Relaxed structures: Si0.75Ge0.125Sn0.125/Si0.8125Ge0.1875 on Si0.75Ge0.25(001)

Each layer is strained to the substrate's lattice, and an alloy is one quasirandom cell.

Bulk Si0.75Ge0.125Sn0.125, strained in its (001) plane (4 Ge, 24 Si and 4 Sn atoms), relaxed in r2SCAN+rVV10:
32
Lattice="7.7584 0 0 0 7.7584 0 0 0 11.3435" pbc="T T T"
Sn 3.855 0.008 0.715
Si 3.841 3.854 0.721
Si 0.014 3.756 0.842
Si 0.02 0.144 0.858
Si 1.934 3.841 2.147
Si 5.809 3.877 2.103
Si 5.899 0.001 2.235
Si 1.859 0.035 2.281
Si 1.929 5.776 3.521
Si 5.838 5.779 3.523
Si 1.928 1.982 3.564
Ge 5.838 1.979 3.581
Si 3.879 5.694 4.848
Si 3.836 2.055 4.859
Si 0.058 1.958 4.979
Ge 0.013 5.793 4.982
Sn 3.831 0.017 6.308
Si 3.851 3.847 6.319
Si 0.069 0.036 6.363
Si 0.03 3.837 6.364
Si 5.821 3.767 7.615
Ge 5.926 0.127 7.753
Si 1.934 3.853 7.753
Si 1.856 0.015 7.893
Si 1.983 5.773 9.119
Sn 5.752 5.761 9.129
Si 1.908 1.978 9.228
Ge 5.858 2.022 9.24
Si 3.853 2.054 10.555
Si 3.743 5.688 10.617
Si 0.032 1.972 10.698
Sn 0.103 5.819 10.784

A superlattice of the two layers (15 Ge, 76 Si and 5 Sn atoms), relaxed in r2SCAN:
96
Lattice="7.7584 0 0 0 7.7584 0 0 0 33.3767" pbc="T T T"
Si 0.011 3.893 0.73
Si 3.875 3.886 0.765
Si 0.003 7.737 0.799
Sn 3.887 7.745 0.774
Si 1.912 3.895 2.108
Si 5.855 3.903 2.102
Si 1.834 7.737 2.255
Si 5.935 7.727 2.26
Si 1.896 1.981 3.489
Ge 5.882 1.98 3.558
Si 1.93 5.77 3.551
Si 5.847 5.771 3.561
Si 3.829 2.054 4.791
Si 3.881 5.69 4.869
Si 0.077 1.958 4.979
Ge 0.019 5.789 5.012
Sn 3.83 0.037 6.297
Si 3.848 3.823 6.305
Si 0.076 0.04 6.375
Si 0.036 3.827 6.378
Si 5.817 3.756 7.616
Ge 5.926 0.134 7.761
Si 1.941 3.846 7.758
Si 1.86 0.02 7.904
Si 1.983 5.768 9.126
Sn 5.752 5.756 9.136
Si 1.907 1.983 9.242
Ge 5.861 2.027 9.257
Si 3.851 2.057 10.561
Si 3.739 5.689 10.628
Si 0.034 1.989 10.721
Sn 0.107 5.803 10.811
Sn 3.844 0.015 12.064
Si 3.835 3.851 12.073
Si 0.027 0.152 12.205
Si 0.018 3.75 12.255
Si 5.773 3.876 13.482
Si 5.898 0.01 13.562
Si 1.855 0.059 13.645
Si 1.967 3.829 13.551
Ge 5.795 1.958 14.943
Si 1.942 5.801 14.872
Si 5.81 5.809 14.861
Si 1.949 1.97 14.998
Si 3.873 5.826 16.236
Si 0.007 1.969 16.329
Ge 7.757 5.789 16.275
Si 3.86 1.941 16.35
Si 0.024 0.012 17.646
Si 3.896 3.908 17.641
Si 3.847 7.735 17.643
Si 7.734 3.869 17.699
Si 5.802 3.91 19.028
Ge 5.815 7.729 19.009
Si 1.937 7.75 19.036
Ge 1.949 3.89 19.051
Si 1.948 1.914 20.418
Ge 5.804 1.963 20.42
Si 1.938 5.846 20.431
Si 5.815 5.8 20.418
Si 0.023 1.939 21.78
Si 3.851 1.936 21.807
Si 3.882 5.822 21.776
Si 7.75 5.82 21.768
Si 0.002 3.884 23.124
Si 3.875 3.887 23.143
Si 3.882 7.75 23.143
Si 7.752 7.754 23.125
Si 5.823 0 24.491
Si 1.93 3.908 24.478
Si 5.826 3.879 24.496
Si 1.933 7.73 24.474
Ge 1.917 1.94 25.845
Si 5.84 1.932 25.847
Si 1.916 5.819 25.845
Si 5.84 5.826 25.846
Si 7.733 1.927 27.239
Si 0.002 5.831 27.214
Ge 3.875 5.818 27.233
Ge 3.906 1.941 27.262
Si 7.733 3.885 28.545
Si 3.901 3.887 28.647
Si 0.023 7.751 28.602
Si 3.855 7.751 28.643
Si 1.934 0.001 30.008
Ge 1.896 3.874 29.969
Si 5.86 3.907 29.955
Ge 5.824 7.727 29.994
Si 1.915 1.932 31.381
Ge 5.852 1.982 31.377
Si 1.919 5.822 31.364
Si 5.847 5.775 31.374
Si 3.859 2.053 32.693
Si 3.88 5.699 32.66
Si 0.027 1.926 32.805
Si 0.006 5.826 32.76
